Relaxed structures from a DFT study of Ta on Rh's site at the 1/2⟨110⟩ 60° dislocation in Rh (Fm-3m)

They can include metastable forms and reference structures, such as a clean host or a free molecule. Learned potentials proposed many of the starting structures, and made any amorphous part.

The defect in the dipole's cell (Rh629Ta), relaxed in PBEsol with the first 423 atoms held:
630
Lattice="40.6923 0 -0.6684 1.2043 26.2167 0.6924 0 0 8.0214" pbc="T T T"
Rh 19.523 1.009 -0.283
Rh 24.29 0.858 -0.246
Rh 25.884 3.016 -0.175
Rh 21.156 3.115 -0.21
Rh 22.783 5.244 -0.15
Rh 38.204 7.618 -0.202
Rh 30.61 3.037 -0.112
Rh 35.337 3.162 -0.056
Rh 27.461 5.187 -0.125
Rh 32.133 5.243 -0.098
Rh 36.815 5.379 -0.078
Rh 24.398 7.395 -0.107
Rh 29.011 7.377 -0.102
Rh 19.806 7.525 -0.113
Rh 33.62 7.463 -0.122
Rh 25.966 9.565 -0.075
Rh 21.406 9.667 -0.066
Rh 40.088 3.338 0.003
Rh 22.964 11.813 -0.026
Rh 23.121 18.385 0.141
Rh 2.021 7.829 0.24
Rh 22.22 22.829 0.285
Rh 23.88 24.935 0.37
Rh 0.868 5.543 0.703
Rh 2.701 1.299 0.774
Rh 7.524 1.367 0.937
Rh 4.237 3.482 0.891
Rh 17.13 1.117 1.041
Rh 12.33 1.321 1.006
Rh 9.119 3.534 1.036
Rh 40.47 7.722 1.049
Rh 21.91 0.917 1.071
Rh 23.523 3.05 1.142
Rh 18.78 3.206 1.115
Rh 13.991 3.427 1.091
Rh 5.761 5.64 1.101
Rh 28.246 3.013 1.191
Rh 25.124 5.201 1.198
Rh 29.797 5.202 1.227
Rh 20.435 5.313 1.179
Rh 34.471 5.305 1.249
Rh 15.682 5.508 1.171
Rh 10.679 5.668 1.161
Rh 22.096 7.448 1.227
Rh 26.704 7.371 1.234
Rh 31.317 7.41 1.23
Rh 35.918 7.533 1.186
Rh 17.535 7.624 1.223
Rh 13.092 7.872 1.235
Rh 32.972 3.09 1.255
Rh 37.709 3.246 1.306
Rh 39.172 5.462 1.281
Rh 8.712 7.89 1.279
Rh 23.683 9.601 1.267
Rh 28.251 9.561 1.252
Rh 19.139 9.757 1.275
Rh 14.644 9.988 1.295
Rh 10.167 10.113 1.344
Rh 25.233 11.763 1.299
Rh 20.701 11.896 1.32
Rh 16.198 12.118 1.341
Rh 4.257 7.856 1.431
Rh 5.706 10.07 1.444
Rh 7.198 12.293 1.428
Rh 11.697 12.292 1.371
Rh 22.263 14.033 1.359
Rh 17.765 14.255 1.383
Rh 13.247 14.443 1.402
Rh 8.709 14.504 1.432
Rh 19.325 16.389 1.43
Rh 14.805 16.59 1.442
Rh 2.382 25.305 1.436
Rh 2.685 12.212 1.54
Rh 4.172 14.444 1.496
Rh 5.676 16.668 1.478
Rh 10.244 16.691 1.451
Rh 20.916 18.511 1.486
Rh 16.405 18.732 1.489
Rh 7.199 18.879 1.478
Rh 11.812 18.861 1.483
Rh 22.987 20.644 1.546
Rh 18.137 20.854 1.539
Rh 4.077 21.012 1.474
Rh 13.427 21.012 1.526
Rh 8.749 21.069 1.501
Rh 5.6 23.218 1.488
Rh 7.151 25.407 1.544
Rh 1.209 9.975 1.613
Rh 19.818 22.943 1.608
Rh 15.054 23.141 1.586
Rh 10.326 23.24 1.551
Rh 11.919 25.398 1.622
Rh 21.478 25.03 1.687
Rh 16.687 25.248 1.658
Rh 0.304 1.219 2.051
Rh 1.797 3.434 2.077
Rh 5.11 1.342 2.204
Rh 9.931 1.367 2.315
Rh 6.673 3.512 2.323
Rh 3.327 5.594 2.303
Rh 24.29 0.858 2.428
Rh 19.523 1.009 2.391
Rh 14.732 1.227 2.363
Rh 16.392 3.313 2.441
Rh 11.568 3.517 2.406
Rh 25.884 3.016 2.499
Rh 21.156 3.115 2.464
Rh 22.783 5.244 2.524
Rh 27.461 5.187 2.549
Rh 18.073 5.403 2.511
Rh 13.223 5.612 2.504
Rh 8.193 5.663 2.482
Rh 38.204 7.618 2.472
Rh 30.61 3.037 2.562
Rh 35.337 3.162 2.617
Rh 32.133 5.243 2.576
Rh 36.815 5.379 2.596
Rh 24.398 7.395 2.567
Rh 29.011 7.377 2.572
Rh 19.806 7.525 2.561
Rh 33.62 7.463 2.552
Rh 15.296 7.746 2.563
Rh 10.905 7.923 2.589
Rh 25.966 9.565 2.599
Rh 21.406 9.667 2.608
Rh 16.886 9.868 2.619
Rh 22.964 11.813 2.648
Rh 40.088 3.338 2.677
Rh 6.492 7.859 2.666
Rh 7.936 10.096 2.723
Rh 12.404 10.082 2.652
Rh 18.446 12.002 2.666
Rh 13.949 12.223 2.691
Rh 9.446 12.31 2.731
Rh 20.013 14.139 2.709
Rh 15.511 14.36 2.73
Rh 4.946 12.263 2.812
Rh 6.442 14.485 2.795
Rh 10.978 14.492 2.751
Rh 21.568 16.268 2.755
Rh 17.072 16.499 2.775
Rh 7.96 16.694 2.798
Rh 12.528 16.655 2.783
Rh 23.121 18.385 2.815
Rh 18.676 18.633 2.826
Rh 4.893 18.845 2.82
Rh 14.114 18.809 2.823
Rh 9.506 18.885 2.816
Rh 6.413 21.054 2.822
Rh 3.238 23.165 2.794
Rh 4.764 25.371 2.82
Rh 2.021 7.829 2.913
Rh 3.464 10.04 2.855
Rh 20.527 20.749 2.879
Rh 15.775 20.943 2.871
Rh 11.086 21.055 2.852
Rh 17.43 23.051 2.935
Rh 7.963 23.243 2.859
Rh 12.687 23.206 2.908
Rh 9.538 25.418 2.928
Rh 22.22 22.829 2.959
Rh 23.88 24.935 3.044
Rh 19.08 25.14 3.009
Rh 14.3 25.339 2.979
Rh 2.701 1.299 3.447
Rh 0.868 5.543 3.376
Rh 7.524 1.367 3.611
Rh 4.237 3.482 3.565
Rh 21.91 0.917 3.744
Rh 17.13 1.117 3.714
Rh 12.33 1.321 3.679
Rh 9.119 3.534 3.71
Rh 40.47 7.722 3.722
Rh 23.523 3.05 3.816
Rh 18.78 3.206 3.788
Rh 13.991 3.427 3.765
Rh 15.682 5.508 3.845
Rh 5.761 5.64 3.775
Rh 10.679 5.668 3.835
Rh 28.247 3.013 3.864
Rh 32.972 3.09 3.929
Rh 25.124 5.201 3.871
Rh 29.797 5.202 3.901
Rh 20.435 5.313 3.852
Rh 34.471 5.305 3.923
Rh 22.096 7.448 3.901
Rh 26.704 7.371 3.908
Rh 31.317 7.41 3.904
Rh 35.918 7.533 3.86
Rh 17.535 7.624 3.897
Rh 13.092 7.872 3.909
Rh 23.683 9.601 3.941
Rh 28.251 9.561 3.926
Rh 19.139 9.757 3.949
Rh 37.709 3.246 3.98
Rh 39.172 5.462 3.955
Rh 8.712 7.89 3.953
Rh 14.644 9.988 3.969
Rh 10.167 10.113 4.018
Rh 25.233 11.763 3.972
Rh 20.7 11.896 3.994
Rh 16.198 12.118 4.015
Rh 11.697 12.292 4.044
Rh 22.263 14.033 4.033
Rh 4.257 7.856 4.105
Rh 5.706 10.07 4.117
Rh 7.198 12.293 4.102
Rh 17.765 14.255 4.057
Rh 13.247 14.443 4.076
Rh 8.709 14.504 4.106
Rh 19.325 16.389 4.104
Rh 14.805 16.59 4.116
Rh 10.244 16.691 4.125
Rh 4.077 21.012 4.148
Rh 2.382 25.305 4.11
Rh 2.685 12.212 4.213
Rh 4.172 14.444 4.17
Rh 5.676 16.668 4.152
Rh 20.916 18.511 4.16
Rh 16.405 18.732 4.162
Rh 7.199 18.879 4.152
Rh 11.812 18.861 4.156
Rh 22.987 20.644 4.22
Rh 18.137 20.854 4.213
Rh 13.427 21.012 4.2
Rh 8.749 21.069 4.175
Rh 5.6 23.218 4.161
Rh 10.326 23.24 4.225
Rh 7.151 25.407 4.217
Rh 1.209 9.975 4.286
Rh 19.818 22.943 4.282
Rh 15.054 23.141 4.26
Rh 16.687 25.248 4.332
Rh 11.919 25.398 4.295
Rh 21.478 25.03 4.36
Rh 0.304 1.219 4.725
Rh 1.797 3.434 4.751
Rh 5.11 1.342 4.877
Rh 14.732 1.227 5.036
Rh 9.931 1.367 4.989
Rh 6.672 3.512 4.996
Rh 3.327 5.594 4.977
Rh 24.29 0.858 5.102
Rh 19.523 1.009 5.065
Rh 21.156 3.115 5.138
Rh 16.392 3.313 5.115
Rh 11.568 3.517 5.079
Rh 38.204 7.618 5.146
Rh 25.884 3.016 5.173
Rh 30.61 3.037 5.236
Rh 22.783 5.244 5.198
Rh 27.461 5.187 5.223
Rh 32.133 5.243 5.25
Rh 18.073 5.403 5.184
Rh 13.223 5.612 5.177
Rh 8.193 5.663 5.156
Rh 24.398 7.395 5.241
Rh 29.011 7.377 5.246
Rh 19.806 7.525 5.234
Rh 33.62 7.463 5.226
Rh 15.296 7.746 5.237
Rh 35.337 3.162 5.291
Rh 40.088 3.338 5.35
Rh 36.815 5.379 5.27
Rh 6.492 7.859 5.34
Rh 10.905 7.923 5.263
Rh 25.966 9.565 5.272
Rh 21.406 9.667 5.282
Rh 16.886 9.868 5.293
Rh 12.404 10.082 5.325
Rh 22.964 11.813 5.321
Rh 18.446 12.002 5.34
Rh 7.936 10.096 5.397
Rh 13.949 12.223 5.365
Rh 9.446 12.31 5.404
Rh 20.013 14.139 5.382
Rh 15.511 14.36 5.403
Rh 10.978 14.492 5.425
Rh 21.568 16.268 5.429
Rh 17.072 16.499 5.448
Rh 3.464 10.04 5.529
Rh 4.946 12.263 5.486
Rh 6.442 14.485 5.469
Rh 7.96 16.694 5.472
Rh 12.528 16.655 5.456
Rh 23.121 18.385 5.488
Rh 18.676 18.633 5.5
Rh 4.893 18.845 5.494
Rh 14.114 18.809 5.497
Rh 9.506 18.885 5.49
Rh 15.775 20.943 5.544
Rh 6.413 21.054 5.496
Rh 11.086 21.055 5.526
Rh 3.238 23.165 5.468
Rh 7.963 23.243 5.533
Rh 4.764 25.371 5.494
Rh 2.021 7.829 5.587
Rh 20.527 20.749 5.552
Rh 22.22 22.829 5.633
Rh 17.43 23.051 5.608
Rh 12.687 23.206 5.582
Rh 9.538 25.418 5.602
Rh 23.88 24.935 5.718
Rh 19.08 25.14 5.682
Rh 14.3 25.339 5.653
Rh 0.868 5.543 6.05
Rh 2.701 1.299 6.121
Rh 4.237 3.482 6.239
Rh 7.524 1.367 6.284
Rh 21.91 0.917 6.418
Rh 17.13 1.117 6.388
Rh 12.33 1.321 6.353
Rh 13.991 3.427 6.438
Rh 9.119 3.534 6.383
Rh 5.761 5.64 6.449
Rh 40.47 7.722 6.396
Rh 23.523 3.05 6.489
Rh 28.247 3.013 6.538
Rh 18.78 3.206 6.462
Rh 25.124 5.201 6.545
Rh 20.435 5.313 6.526
Rh 15.682 5.508 6.518
Rh 10.679 5.668 6.509
Rh 35.918 7.533 6.533
Rh 32.972 3.09 6.603
Rh 29.797 5.202 6.575
Rh 34.471 5.305 6.596
Rh 39.172 5.462 6.629
Rh 22.096 7.448 6.574
Rh 26.704 7.371 6.581
Rh 31.317 7.41 6.577
Rh 17.535 7.624 6.571
Rh 8.712 7.89 6.627
Rh 13.092 7.872 6.583
Rh 23.683 9.601 6.614
Rh 28.251 9.561 6.599
Rh 19.139 9.757 6.622
Rh 14.644 9.988 6.643
Rh 25.233 11.763 6.646
Rh 37.709 3.246 6.654
Rh 10.167 10.113 6.691
Rh 20.701 11.896 6.667
Rh 16.198 12.118 6.689
Rh 11.697 12.292 6.718
Rh 22.263 14.033 6.706
Rh 17.765 14.255 6.731
Rh 4.257 7.856 6.778
Rh 5.706 10.071 6.791
Rh 7.198 12.293 6.775
Rh 4.172 14.444 6.843
Rh 13.247 14.443 6.75
Rh 8.709 14.504 6.78
Rh 19.325 16.389 6.778
Rh 14.805 16.59 6.79
Rh 5.676 16.668 6.826
Rh 10.244 16.691 6.799
Rh 20.916 18.511 6.834
Rh 16.405 18.732 6.836
Rh 7.199 18.879 6.826
Rh 11.812 18.861 6.83
Rh 4.077 21.012 6.821
Rh 8.749 21.069 6.848
Rh 5.6 23.218 6.835
Rh 2.382 25.305 6.784
Rh 2.685 12.212 6.887
Rh 22.987 20.644 6.893
Rh 18.137 20.854 6.886
Rh 13.427 21.012 6.874
Rh 15.054 23.141 6.934
Rh 10.326 23.24 6.898
Rh 7.151 25.407 6.891
Rh 1.209 9.975 6.96
Rh 19.818 22.943 6.956
Rh 21.478 25.03 7.035
Rh 16.687 25.248 7.006
Rh 11.919 25.398 6.969
Rh 0.304 1.219 7.398
Rh 1.797 3.434 7.424
Rh 5.11 1.342 7.551
Rh 14.732 1.227 7.71
Rh 9.931 1.367 7.662
Rh 6.672 3.512 7.67
Rh 3.327 5.594 7.651
Rh 16.392 3.313 7.788
Rh 11.568 3.517 7.753
Rh 8.193 5.663 7.829
Rh 18.073 5.403 7.858
Rh 13.223 5.612 7.851
Rh 15.296 7.746 7.911
Rh 10.905 7.924 7.936
Rh 6.492 7.859 8.014
Rh 16.886 9.868 7.967
Rh 12.404 10.082 7.999
Rh 18.446 12.002 8.014
Rh 13.949 12.223 8.038
Rh 7.936 10.096 8.07
Rh 9.446 12.31 8.078
Rh 20.013 14.139 8.057
Rh 15.511 14.36 8.078
Rh 6.442 14.485 8.143
Rh 10.978 14.492 8.1
Rh 21.568 16.268 8.102
Rh 17.072 16.499 8.123
Rh 7.96 16.694 8.146
Rh 12.528 16.655 8.131
Rh 3.238 23.165 8.142
Rh 3.464 10.04 8.202
Rh 4.946 12.263 8.16
Rh 18.676 18.633 8.174
Rh 4.893 18.845 8.168
Rh 14.114 18.809 8.171
Rh 9.506 18.885 8.164
Rh 20.527 20.749 8.227
Rh 15.775 20.943 8.219
Rh 6.413 21.054 8.171
Rh 11.086 21.055 8.2
Rh 7.963 23.243 8.207
Rh 4.764 25.371 8.168
Rh 17.43 23.051 8.283
Rh 12.687 23.206 8.256
Rh 14.3 25.339 8.327
Rh 9.538 25.418 8.276
Rh 19.08 25.14 8.357
Rh 39.64 9.875 -0.298
Rh 29.055 0.852 -0.175
Rh 35.098 9.698 -0.168
Rh 36.581 11.941 -0.226
Rh 33.528 14.046 -0.152
Rh 33.827 0.949 -0.067
Rh 30.534 9.586 -0.1
Rh 27.502 11.75 -0.054
Rh 32.039 11.81 -0.116
Rh 30.507 16.186 -0.051
Rh 38.597 1.122 0.005
Rh 24.514 13.964 0.007
Rh 29.013 13.962 -0.047
Rh 26.044 16.14 0.038
Rh 31.952 18.411 -0.021
Rh 27.496 18.365 0.108
Rh 25.526 20.587 0.217
Rh 30.43 20.622 0.271
Rh 27.086 22.723 0.34
Rh 28.68 24.892 0.436
Rh 31.956 22.792 0.456
Rh 35.327 20.744 0.586
Rh 33.502 24.96 0.584
Rh 36.836 22.936 0.697
Rh 38.301 25.131 0.695
Rh 40.087 20.876 0.778
Rh 41.566 23.092 0.76
Rh 40.327 14.303 0.946
Rh 38.717 18.635 0.915
Rh 38.847 12.039 1.034
Rh 37.271 16.368 1.016
Rh 26.67 0.84 1.119
Rh 37.374 9.777 1.112
Rh 35.795 14.113 1.103
Rh 31.444 0.887 1.22
Rh 32.817 9.634 1.209
Rh 34.31 11.874 1.173
Rh 31.259 13.976 1.247
Rh 32.752 16.229 1.217
Ta 34.21 18.496 1.174
Rh 36.21 1.032 1.308
Rh 29.77 11.772 1.259
Rh 26.766 13.944 1.323
Rh 28.277 16.16 1.335
Rh 23.807 16.174 1.401
Rh 29.718 18.398 1.4
Rh 25.306 18.33 1.466
Rh 2.595 18.792 1.499
Rh 1.117 16.553 1.55
Rh 28.01 20.593 1.573
Rh 24.64 22.739 1.644
Rh 32.813 20.672 1.706
Rh 29.531 22.75 1.724
Rh 26.276 24.89 1.734
Rh 31.093 24.922 1.832
Rh 34.396 22.822 1.937
Rh 35.899 25.034 1.989
Rh 37.726 20.792 2.08
Rh 39.196 23.007 2.07
Rh 40.691 25.222 2.067
Rh 40.996 18.721 2.197
Rh 41.112 12.135 2.289
Rh 39.535 16.472 2.278
Rh 36.466 18.507 2.336
Rh 39.64 9.875 2.375
Rh 36.581 11.94 2.442
Rh 38.058 14.207 2.36
Rh 29.055 0.852 2.499
Rh 35.098 9.697 2.505
Rh 33.529 14.048 2.519
Rh 35.012 16.267 2.452
Rh 33.827 0.95 2.607
Rh 30.534 9.585 2.574
Rh 27.502 11.751 2.62
Rh 32.039 11.808 2.56
Rh 29.014 13.964 2.63
Rh 30.507 16.187 2.619
Rh 38.599 1.123 2.678
Rh 24.514 13.964 2.681
Rh 26.045 16.14 2.711
Rh 31.942 18.41 2.67
Rh 3.395 16.62 2.844
Rh 27.496 18.364 2.777
Rh 1.74 20.951 2.798
Rh 1.903 14.383 2.885
Rh 25.526 20.587 2.891
Rh 30.43 20.618 2.95
Rh 27.086 22.724 3.013
Rh 28.681 24.892 3.109
Rh 31.956 22.795 3.151
Rh 35.314 20.706 3.282
Rh 33.504 24.961 3.258
Rh 36.805 22.909 3.364
Rh 41.566 23.093 3.435
Rh 38.298 25.127 3.369
Rh 40.087 20.878 3.451
Rh 40.328 14.302 3.618
Rh 38.732 18.632 3.6
Rh 38.848 12.038 3.707
Rh 37.269 16.367 3.699
Rh 26.67 0.84 3.793
Rh 37.373 9.78 3.787
Rh 34.308 11.864 3.846
Rh 35.799 14.085 3.792
Rh 34.203 18.406 3.825
Rh 31.443 0.888 3.894
Rh 32.817 9.632 3.883
Rh 29.769 11.77 3.932
Rh 31.27 13.993 3.918
Rh 32.753 16.218 3.885
Rh 36.209 1.031 3.981
Rh 26.765 13.944 3.997
Rh 28.274 16.159 4.009
Rh 23.807 16.173 4.074
Rh 25.307 18.329 4.141
Rh 29.696 18.406 4.091
Rh 1.118 16.553 4.223
Rh 2.594 18.791 4.174
Rh 27.999 20.596 4.246
Rh 24.639 22.739 4.318
Rh 32.863 20.654 4.382
Rh 29.526 22.747 4.398
Rh 26.276 24.89 4.408
Rh 31.092 24.919 4.507
Rh 34.395 22.817 4.607
Rh 39.19 23.005 4.742
Rh 35.901 25.031 4.662
Rh 40.689 25.221 4.741
Rh 37.719 20.784 4.752
Rh 40.995 18.721 4.872
Rh 39.642 9.874 5.049
Rh 41.113 12.135 4.963
Rh 38.066 14.205 5.032
Rh 39.54 16.465 4.951
Rh 36.446 18.516 5.029
Rh 36.581 11.942 5.119
Rh 35.01 16.27 5.132
Rh 29.056 0.851 5.172
Rh 30.534 9.586 5.247
Rh 35.098 9.695 5.18
Rh 32.038 11.811 5.234
Rh 33.53 14.043 5.196
Rh 33.827 0.949 5.28
Rh 27.502 11.751 5.293
Rh 29.016 13.964 5.302
Rh 30.509 16.192 5.292
Rh 31.958 18.408 5.315
Rh 38.598 1.123 5.351
Rh 24.514 13.963 5.355
Rh 26.043 16.139 5.385
Rh 3.396 16.619 5.518
Rh 27.496 18.365 5.456
Rh 1.741 20.952 5.471
Rh 1.903 14.382 5.559
Rh 25.518 20.588 5.565
Rh 30.435 20.615 5.621
Rh 27.083 22.723 5.687
Rh 31.96 22.777 5.811
Rh 28.679 24.892 5.783
Rh 33.502 24.96 5.929
Rh 35.312 20.71 5.955
Rh 36.809 22.91 6.041
Rh 38.297 25.127 6.041
Rh 40.089 20.879 6.126
Rh 41.566 23.093 6.108
Rh 38.73 18.634 6.248
Rh 40.328 14.301 6.295
Rh 38.848 12.037 6.383
Rh 35.801 14.092 6.444
Rh 37.27 16.367 6.363
Rh 26.671 0.84 6.467
Rh 37.373 9.779 6.458
Rh 34.309 11.866 6.522
Rh 34.194 18.421 6.527
Rh 31.444 0.887 6.568
Rh 32.817 9.633 6.557
Rh 29.769 11.771 6.606
Rh 31.268 13.997 6.596
Rh 32.753 16.223 6.562
Rh 36.21 1.033 6.654
Rh 26.765 13.943 6.67
Rh 23.807 16.173 6.748
Rh 28.274 16.156 6.683
Rh 29.703 18.399 6.738
Rh 25.306 18.329 6.812
Rh 2.593 18.791 6.844
Rh 1.119 16.553 6.899
Rh 28.005 20.595 6.92
Rh 24.639 22.739 6.992
Rh 32.871 20.664 7.065
Rh 29.529 22.749 7.07
Rh 26.276 24.89 7.082
Rh 31.09 24.922 7.178
Rh 34.392 22.832 7.282
Rh 35.9 25.033 7.335
Rh 37.728 20.79 7.428
Rh 39.197 23.01 7.415
Rh 40.693 25.223 7.414
Rh 40.996 18.72 7.547
Rh 41.112 12.134 7.637
Rh 39.535 16.472 7.624
Rh 38.06 14.206 7.706
Rh 36.467 18.52 7.688
Rh 35.005 16.29 7.814
Rh 1.74 20.951 8.146
Rh 1.903 14.383 8.233
Rh 3.395 16.62 8.192
